Relaxed structures: Fm-3m Ir(100) on P4/mmm MnGa(001)

1 cell of Ir(100) on 1 of MnGa(001), with [01-1] along [100]; the film is strained by +2.1% and +2.1% in the plane and −1.5% along its normal. The learned potential PET-MAD placed the film on the substrate, for up to three pairs of terminations. DFT then relaxed up to 6 Å on each side of the interface, with the rest of the substrate held and the rest of the film rigid, and the same atoms of each slab alone.

The interface (Ga4Ir7Mn4), relaxed in r2SCAN+rVV10:
15
Lattice="2.7659 0 0 0 2.7659 0 0 0 40.32" pbc="T T F"
Ga 1.383 1.383 7.266
Mn 0 0 9.087
Ga 1.383 1.383 10.908
Mn 0 0 12.728
Ga 1.383 1.383 14.549
Mn 0 0 16.349
Ga 1.383 1.383 18.174
Mn 2.765 0 20.053
Ir 1.382 1.384 21.876
Ir 2.765 0.001 23.75
Ir 1.382 1.384 25.628
Ir 2.765 0.001 27.526
Ir 1.383 1.383 29.43
Ir 0.002 2.764 31.333
Ir 1.387 1.379 33.114

The strained slab of Fm-3m Ir(100) alone (Ir7), relaxed in r2SCAN+rVV10:
7
Lattice="2.7659 0 0 0 2.7659 0 0 0 25.6" pbc="T T F"
Ir 1.383 1.387 7.21
Ir 2.765 0.004 8.995
Ir 1.383 1.387 10.896
Ir 2.765 0.005 12.798
Ir 1.384 1.387 14.702
Ir 0.002 0.002 16.605
Ir 1.387 1.383 18.386
